Relaxed point defects in Hg3ZnS4 (P-43m)

Each is one defect in a periodic cell, named by the atoms that it adds and removes. Nearby atoms may have rearranged, and its site needn't be the most stable one. Unless it was free, the lattice is the bulk crystal's, which may come from another functional.

One interstitial Ni atom (Hg18NiS24Zn6, charge +2, atomic moments summing to 1.7 μB), loosely relaxed in r2SCAN+rVV10:
49
Lattice="-5.7574 -5.7574 5.7574 -5.7574 5.7574 5.7574 -5.7574 0 -11.5148" pbc="T T T"
S -7.108 1.295 -7.154
Hg -8.701 -2.522 -5.764
Hg -8.642 2.818 -5.821
Zn -5.795 0.026 -5.726
S -10.092 -4.492 -4.464
S -4.414 1.39 -4.451
S -10.165 1.324 -4.393
S -7.076 -1.317 -4.337
Hg -11.38 3.057 -3.093
Hg -2.91 -0.004 -2.894
Hg -11.627 -2.801 -2.788
Hg -8.627 0.048 -2.846
Hg -5.545 2.78 -2.728
S -10.106 -1.385 -1.367
S -4.427 -1.333 -1.375
S -12.911 1.315 -1.258
S -7.106 1.365 -1.349
S -10.255 4.3 -1.24
Zn -11.352 -0.034 -0.008
Zn -5.755 -0.002 -0.016
Hg -8.572 -2.845 0.051
Hg -8.56 2.839 0.089
Ni -13.843 0.613 0.636
S -12.934 -1.297 1.325
S -1.405 -1.319 1.298
S -4.434 1.377 1.306
S -7.056 -1.342 1.367
S -10.109 1.313 1.374
S -7.111 4.447 1.353
Hg -5.781 -2.979 2.835
Hg -2.941 0.024 2.806
Hg -11.45 2.844 2.845
Hg -5.772 2.878 2.846
Hg -8.538 -0.012 2.902
Hg -14.439 -0.041 3.272
S -4.498 -1.301 4.324
S -7.124 -4.422 4.392
S -10.142 -1.293 4.408
S -12.803 1.391 4.444
S -7.094 1.383 4.42
S -4.398 4.379 4.373
Hg -8.64 -2.894 5.731
Hg -8.682 2.88 5.698
Zn -5.772 5.723 5.687
Zn -11.49 0.004 5.795
Zn -5.781 0.027 5.751
S -7.075 -1.385 7.07
S -10.109 1.329 7.108
Hg -8.603 -0.049 8.598

One interstitial Ni atom (Hg18NiS24Zn6, charge +4, atomic moments summing to 3.2 μB), relaxed in r2SCAN+rVV10:
49
Lattice="-5.7574 -5.7574 5.7574 -5.7574 5.7574 5.7574 -5.7574 0 -11.5148" pbc="T T T"
S -7.082 1.267 -7.196
Zn -11.508 0.009 -5.758
Hg -8.659 -2.643 -5.74
Zn -5.787 0.016 -5.727
Hg -8.647 2.562 -5.743
S -10.039 -4.517 -4.465
S -7.098 -1.301 -4.352
S -4.429 1.393 -4.447
S -10.214 1.267 -4.291
Hg -11.367 3.084 -3.078
Hg -2.946 -0.012 -2.88
Hg -8.577 -0.007 -2.776
Hg -5.554 2.751 -2.716
Hg -11.681 -2.675 -2.644
S -4.478 -1.3 -1.361
S -15.795 -1.293 -1.264
S -10.118 -1.335 -1.27
S -13.004 1.247 -1.258
S -7.136 1.413 -1.305
S -10.247 4.317 -1.247
Ni -14.405 -0.007 0.008
Zn -0.09 0.022 -0.02
Zn -5.776 0.055 0.013
Hg -8.569 -2.833 0.104
Zn -11.449 0.016 0.055
Hg -8.624 2.87 0.12
S -13.023 -1.294 1.289
S -1.415 -1.343 1.299
S -4.401 1.411 1.321
S -7.059 -1.309 1.39
S -10.157 1.344 1.416
S -7.109 4.473 1.382
Hg -2.953 -0.005 2.789
Hg -5.951 2.751 2.758
Hg -5.751 -2.895 2.923
Hg -8.58 -0.007 2.899
Hg -11.527 2.873 2.864
Hg -14.395 -0.057 3.197
S -7.138 -4.414 4.369
S -10.182 -1.272 4.408
S -4.436 -1.294 4.371
S -12.86 1.408 4.453
S -7.104 1.392 4.477
Hg -8.663 -2.883 5.664
Hg -8.729 2.921 5.674
Zn -11.533 0.04 5.775
S -7.045 -1.443 7.041
S -10.188 1.399 7.089
Hg -8.638 -0.045 8.355

One interstitial Ni atom (Hg18NiS24Zn6), loosely relaxed in r2SCAN+rVV10:
49
Lattice="-5.7574 -5.7574 5.7574 -5.7574 5.7574 5.7574 -5.7574 0 -11.5148" pbc="T T T"
Hg -8.527 0.092 -8.725
S -7.062 1.377 -7.114
Hg -8.82 -2.596 -5.804
Zn -11.535 0.063 -5.722
Zn -5.702 0.066 -5.741
Hg -8.668 2.814 -5.747
S -10.28 -4.532 -4.432
S -12.827 -1.384 -4.434
S -7.057 -1.272 -4.429
S -4.424 1.446 -4.377
S -10.205 1.379 -4.327
Hg -11.432 -2.831 -2.865
Hg -14.333 -0.074 -2.859
Hg -2.966 0.002 -2.89
Hg -8.563 0.072 -2.896
Hg -11.618 2.865 -2.742
S -9.969 -1.423 -1.386
S -4.474 -1.396 -1.417
S -7.045 1.392 -1.364
S -10.16 4.369 -1.272
S -12.834 1.178 -1.227
Zn -11.286 -0.1 -0.05
Zn -5.725 -0.008 -0.035
Hg -8.559 2.847 0.048
Hg -8.507 -2.93 0.088
Ni -14.015 0.852 0.65
S -12.909 -1.235 1.201
S -4.394 1.353 1.31
S -7.034 -1.333 1.378
S -10.084 1.299 1.356
S -7.11 4.438 1.38
Hg -11.613 2.791 2.734
Hg -11.627 -2.709 2.828
Hg -5.768 2.842 2.838
Hg -5.729 -2.926 2.914
Hg -8.573 -0.033 2.923
Hg -14.443 0.043 3.091
S -4.463 -1.176 4.303
S -7.111 -4.465 4.382
S -10.146 -1.352 4.418
S -7.117 1.385 4.433
S -4.416 4.344 4.375
S -12.746 1.332 4.47
Hg -8.602 -2.903 5.702
Hg -8.729 2.888 5.712
Zn -5.805 5.639 5.71
Zn -11.441 -0.03 5.828
S -7.133 4.321 7.106
S -10.107 1.32 7.17

One interstitial Ni atom (Hg18NiS24Zn6, charge +1, atomic moments summing to 0.9 μB), relaxed in r2SCAN+rVV10:
49
Lattice="-5.7574 -5.7574 5.7574 -5.7574 5.7574 5.7574 -5.7574 0 -11.5148" pbc="T T T"
S -7.133 1.351 -7.111
Hg -8.717 -2.567 -5.73
Zn -5.774 0.061 -5.742
Hg -8.671 2.871 -5.749
S -10.232 -4.473 -4.432
S -12.851 -1.368 -4.405
S -7.059 -1.29 -4.36
S -10.194 1.361 -4.357
S -4.441 1.432 -4.418
Hg -2.964 0.02 -2.887
Hg -8.611 0.07 -2.859
Hg -11.516 2.945 -2.895
Hg -11.548 -2.837 -2.813
Hg -14.34 -0.017 -2.84
S -10.054 -1.396 -1.383
S -4.453 -1.362 -1.384
S -7.08 1.395 -1.361
S -12.865 1.284 -1.218
S -10.218 4.342 -1.237
Zn -11.332 -0.054 -0.026
Zn -5.749 0.001 -0.024
Hg -8.557 -2.866 0.06
Hg -8.556 2.844 0.09
Ni -14.045 0.651 0.667
S -12.891 -1.255 1.27
S -4.433 1.368 1.323
S -1.405 -1.363 1.354
S -7.057 -1.33 1.378
S -10.098 1.309 1.371
S -7.127 4.461 1.381
Hg -2.902 0.05 2.837
Hg -11.516 2.814 2.81
Hg -5.777 -2.953 2.881
Hg -11.449 -2.808 2.933
Hg -8.55 -0.002 2.925
Hg -5.779 2.875 2.852
Hg -14.432 -0.021 3.207
S -7.149 -4.43 4.404
S -10.141 -1.299 4.431
S -4.484 -1.281 4.359
S -7.105 1.393 4.447
S -4.433 4.381 4.381
S -12.785 1.371 4.467
Hg -8.71 2.889 5.729
Zn -5.821 5.691 5.709
Hg -8.635 -2.879 5.758
Zn -11.477 0 5.823
Zn -5.789 0.035 5.79
S -10.118 1.329 7.155

One interstitial Ni atom (Hg18NiS24Zn6, charge +3, atomic moments summing to 2.5 μB), relaxed in r2SCAN+rVV10:
49
Lattice="-5.7574 -5.7574 5.7574 -5.7574 5.7574 5.7574 -5.7574 0 -11.5148" pbc="T T T"
S -7.063 1.287 -7.177
Zn -11.486 0.04 -5.758
Hg -8.625 -2.603 -5.727
Zn -5.774 0.035 -5.7
Hg -8.615 2.579 -5.724
S -12.789 -1.406 -4.472
S -10.029 -4.488 -4.446
S -4.41 1.419 -4.436
S -7.068 -1.295 -4.321
S -10.192 1.293 -4.285
Hg -11.35 3.103 -3.048
Hg -2.945 0.027 -2.866
Hg -8.564 0.01 -2.764
Hg -11.653 -2.671 -2.665
S -10.11 -1.316 -1.272
S -4.441 -1.285 -1.329
S -7.1 1.423 -1.301
S -15.774 -1.274 -1.232
S -12.989 1.27 -1.236
S -10.224 4.341 -1.22
Ni -14.392 0.012 0.034
Zn -0.084 0.034 0.011
Zn -5.756 0.061 0.033
Hg -8.548 -2.828 0.068
Zn -11.427 0.031 0.064
Hg -8.593 2.869 0.119
S -13.004 -1.274 1.307
S -1.402 -1.317 1.338
S -7.064 -1.291 1.392
S -10.133 1.352 1.422
S -4.392 1.422 1.353
S -7.105 4.497 1.397
Hg -2.954 0.002 2.835
Hg -5.959 2.778 2.757
Hg -5.805 -2.875 2.907
Hg -8.55 0.029 2.927
Hg -11.444 2.895 2.897
Hg -11.277 -2.974 3.058
Hg -14.391 -0.038 3.214
S -7.123 -4.403 4.398
S -10.154 -1.25 4.43
S -4.439 -1.306 4.388
S -12.824 1.412 4.446
S -7.086 1.425 4.492
Hg -8.655 -2.875 5.695
Hg -8.712 2.929 5.735
Zn -11.513 0.053 5.795
S -10.178 1.405 7.128
Hg -8.615 -0.034 8.385
